Relaxed surfaces of Hf5Ge3 (P63/mcm)

Miller indices refer to the conventional cell with roughly a = 7.9 Å, c = 5.5 Å. A slab's termination, or an adsorbate's site, needn't be the most stable one. Unless it was free, the lattice is the bulk crystal's, which may come from another functional.

A (0001) slab (12 Ge and 20 Hf atoms), relaxed in r2SCAN with the first 16 atoms held:
32
Lattice="7.9597 0 0 -3.9798 6.8933 0 0 0 24.6787" pbc="T T F"
Hf 2.01 0 10.265
Ge 4.862 0 10.265
Hf -1.005 1.74 10.265
Ge 1.549 2.682 10.265
Ge -2.431 4.211 10.265
Hf 2.975 5.153 10.265
Hf 3.98 2.298 11.648
Hf 0 4.596 11.648
Ge 3.097 0 13.031
Hf 5.95 0 13.031
Hf 1.005 1.74 13.031
Ge -1.549 2.682 13.031
Ge 2.431 4.211 13.031
Hf -2.975 5.153 13.031
Hf 3.98 2.298 14.413
Hf 0 4.596 14.413
Ge 3.067 0 7.432
Ge -1.533 2.656 7.432
Ge 2.446 4.237 7.432
Hf 5.974 0 7.68
Hf 0.993 1.719 7.68
Hf -2.987 5.174 7.68
Hf 3.98 2.298 8.672
Hf 0 4.596 8.672
Hf 1.936 0 15.613
Hf -0.968 1.677 15.613
Hf 3.012 5.216 15.613
Ge 4.814 0 15.964
Ge 1.573 2.724 15.964
Ge -2.407 4.169 15.964
Hf 3.98 2.298 17.128
Hf 0 4.596 17.128

A (0001) slab (24 Ge and 40 Hf atoms), relaxed in r2SCAN:
64
Lattice="7.9597 0 0 0 13.7865 0 0 0 26.0614" pbc="T T F"
Hf 0.054 9.248 7.549
Hf 4.034 11.432 7.549
Ge 0.841 6.916 8.701
Ge 5.553 9.567 8.707
Ge 1.574 11.113 8.707
Ge 4.82 13.764 8.701
Ge 1.537 2.681 8.853
Ge 5.517 4.212 8.853
Hf 2.986 8.636 9.04
Hf 6.966 12.044 9.04
Hf 1.901 0.013 9.115
Hf 6.992 1.65 9.081
Hf 3.013 5.243 9.081
Hf 5.881 6.88 9.115
Hf 3.984 2.269 10.045
Hf 0.004 4.624 10.045
Hf 7.948 9.197 10.251
Hf 3.968 11.483 10.251
Ge 6.406 2.71 11.62
Ge 2.426 4.184 11.62
Ge 3.109 0.013 11.659
Hf 5.947 0.012 11.666
Hf 1 1.749 11.704
Hf 4.979 5.145 11.704
Hf 1.968 6.881 11.666
Ge 7.088 6.88 11.659
Hf 4.972 8.614 11.69
Ge 2.41 9.581 11.653
Ge 6.39 11.099 11.653
Hf 0.992 12.066 11.69
Hf 3.993 2.307 13.014
Hf 0.013 4.586 13.014
Hf 7.947 9.2 13.047
Hf 3.967 11.48 13.047
Hf 6.967 1.721 14.371
Ge 1.57 2.687 14.409
Ge 5.549 4.206 14.409
Hf 2.988 5.173 14.371
Ge 0.871 6.906 14.402
Hf 5.992 6.906 14.395
Hf 2.98 8.642 14.357
Ge 5.534 9.603 14.442
Ge 1.554 11.077 14.442
Hf 6.96 12.038 14.357
Hf 2.012 13.774 14.395
Ge 4.851 13.774 14.402
Hf 3.992 2.303 15.811
Hf 0.012 4.59 15.811
Hf 7.956 9.163 16.017
Hf 3.976 11.517 16.017
Hf 2.079 6.906 16.946
Hf 6.058 13.773 16.946
Hf 0.994 1.742 17.021
Hf 4.974 5.151 17.021
Hf 4.947 8.543 16.98
Hf 0.967 12.136 16.98
Ge 2.443 9.574 17.209
Ge 6.422 11.106 17.209
Ge 3.139 0.022 17.36
Ge 6.386 2.674 17.354
Ge 2.406 4.22 17.354
Ge 7.119 6.871 17.36
Hf 3.926 2.355 18.513
Hf 7.906 4.538 18.513

A (11-22) slab (30 Ge and 50 Hf atoms), relaxed in r2SCAN:
80
Lattice="9.6925 0 0 0 13.7865 0 0 0 25.3474" pbc="T T F"
Ge 6.431 0 7.563
Ge 5.844 4.226 7.827
Ge 5.844 9.561 7.827
Hf 1.693 1.758 7.858
Hf 1.693 12.029 7.858
Hf 7.804 2.313 8.016
Hf 7.804 11.473 8.016
Hf 3.085 4.54 8.076
Hf 3.085 9.246 8.076
Ge 0.331 4.165 8.209
Ge 0.331 9.622 8.209
Hf 5.608 6.893 8.359
Hf 0.589 6.893 8.545
Ge 9.44 0 8.621
Hf 4.74 1.753 8.731
Hf 4.74 12.034 8.731
Ge 3.162 6.893 9.641
Hf 7.955 5.151 9.785
Hf 7.955 8.635 9.785
Ge 2.691 2.711 10.233
Ge 2.691 11.076 10.233
Hf 9.565 2.274 10.33
Hf 9.565 11.513 10.33
Hf 2.339 0 10.405
Hf 7.121 0 10.396
Hf 4.705 4.639 10.422
Hf 4.705 9.148 10.422
Ge 6.777 2.69 10.622
Ge 6.777 11.097 10.622
Hf 1.5 5.143 10.983
Hf 1.5 8.644 10.983
Ge 6.282 6.893 11.088
Ge 9.631 0 11.983
Hf 4.711 1.737 12.145
Hf 4.711 12.05 12.145
Ge 9.08 4.192 12.375
Ge 9.08 9.594 12.375
Hf 1.466 2.286 12.674
Hf 6.312 4.589 12.674
Hf 3.852 6.893 12.694
Hf 8.772 6.893 12.653
Hf 6.312 9.198 12.674
Hf 1.466 11.5 12.674
Ge 3.544 4.192 12.972
Ge 3.544 9.594 12.972
Hf 7.912 1.737 13.202
Hf 7.912 12.05 13.202
Ge 2.993 0 13.365
Ge 6.342 6.893 14.26
Hf 1.431 5.143 14.365
Hf 1.431 8.644 14.365
Ge 5.846 2.69 14.726
Ge 5.846 11.097 14.726
Hf 0.592 0 14.942
Hf 7.919 4.639 14.926
Hf 7.919 9.148 14.926
Hf 5.503 0 14.951
Hf 3.059 2.274 15.017
Hf 3.059 11.513 15.017
Ge 0.24 2.711 15.114
Ge 0.24 11.076 15.114
Hf 4.669 5.151 15.563
Hf 4.669 8.635 15.563
Ge 9.461 6.893 15.707
Hf 7.883 1.753 16.617
Hf 7.883 12.034 16.617
Ge 3.184 0 16.726
Hf 2.342 6.893 16.802
Hf 7.016 6.893 16.988
Ge 2.6 4.165 17.139
Ge 2.6 9.622 17.139
Hf 4.82 2.313 17.331
Hf 9.539 4.54 17.272
Hf 9.539 9.246 17.272
Hf 4.82 11.473 17.331
Hf 1.239 1.758 17.489
Ge 6.78 4.226 17.52
Ge 6.78 9.561 17.52
Hf 1.239 12.029 17.489
Ge 6.193 0 17.784

A (10-12) slab (24 Ge and 40 Hf atoms), relaxed in r2SCAN:
64
Lattice="7.9597 0 0 0 14.8545 0 0 0 24.6969" pbc="T T F"
Ge 6.471 3.918 7.583
Ge 5.469 11.345 7.583
Hf 0.035 6.12 8.043
Hf 3.945 13.548 8.043
Ge 3.14 1.419 8.322
Hf 0.868 2.935 8.273
Ge 0.839 8.846 8.322
Hf 3.112 10.363 8.273
Hf 5.981 1.564 8.695
Hf 5.958 8.991 8.695
Hf 3.97 4.08 8.765
Hf 0.01 11.507 8.765
Ge 5.511 6.39 9.35
Hf 2.961 7.353 9.303
Ge 6.429 13.817 9.35
Hf 1.019 14.781 9.303
Ge 1.57 5.032 10.028
Ge 2.41 12.459 10.028
Hf 6.984 4.171 10.521
Hf 4.955 11.598 10.521
Hf 7.915 7.31 10.608
Hf 4.025 14.737 10.608
Hf 2.027 2.582 11.135
Ge 4.842 2.564 11.052
Hf 1.952 10.009 11.135
Ge 7.097 9.991 11.052
Hf 3.991 5.219 11.457
Hf 7.948 12.646 11.457
Hf 6.98 0.993 11.713
Hf 4.96 8.42 11.713
Ge 1.577 0.062 12.074
Ge 2.402 7.489 12.074
Ge 6.382 6.116 12.623
Ge 5.557 13.543 12.623
Hf 0.98 5.185 12.984
Hf 3 12.612 12.984
Hf 3.968 0.959 13.24
Hf 0.011 8.386 13.24
Ge 3.117 3.614 13.645
Hf 5.932 3.595 13.562
Ge 0.863 11.041 13.645
Hf 6.007 11.023 13.562
Hf 3.935 6.295 14.089
Hf 0.045 13.723 14.089
Hf 0.975 2.007 14.176
Hf 3.005 9.434 14.176
Ge 6.39 1.146 14.669
Ge 5.55 8.573 14.669
Ge 1.531 7.215 15.347
Ge 2.449 14.643 15.347
Hf 6.941 6.251 15.394
Hf 4.999 13.679 15.394
Hf 3.99 2.097 15.932
Hf 7.95 9.525 15.932
Hf 1.979 4.613 16.002
Hf 2.001 12.041 16.002
Hf 7.092 3.242 16.424
Ge 4.819 4.759 16.375
Hf 4.848 10.669 16.424
Ge 7.12 12.186 16.375
Hf 7.925 0.057 16.654
Hf 4.015 7.484 16.654
Ge 1.489 2.26 17.114
Ge 2.491 9.687 17.114

A (10-10) slab (12 Ge and 20 Hf atoms), relaxed in r2SCAN:
32
Lattice="5.5307 0 0 0 7.9597 0 0 0 27.2577" pbc="T T F"
Ge 1.383 2.403 7.472
Ge 4.148 5.557 7.472
Hf 0 0 7.893
Hf 2.765 0 7.893
Hf 4.148 3 8.393
Hf 1.383 4.96 8.393
Ge 4.148 0.919 10.161
Hf 1.383 1.986 10.202
Hf 4.148 5.974 10.202
Ge 1.383 7.04 10.161
Hf 4.148 2.985 11.924
Hf 1.383 4.975 11.924
Hf 0 0 12.458
Hf 2.765 0 12.458
Ge 1.383 2.434 12.874
Ge 4.148 5.525 12.874
Ge 4.148 1.546 14.384
Ge 1.383 6.414 14.384
Hf 0 3.98 14.8
Hf 2.765 3.98 14.8
Hf 1.383 0.995 15.334
Hf 4.148 6.965 15.334
Hf 4.148 1.994 17.056
Ge 1.383 3.061 17.097
Ge 4.148 4.899 17.097
Hf 1.383 5.965 17.056
Hf 1.383 0.98 18.865
Hf 4.148 6.979 18.865
Hf 0 3.98 19.365
Hf 2.765 3.98 19.365
Ge 4.148 1.577 19.786
Ge 1.383 6.383 19.786
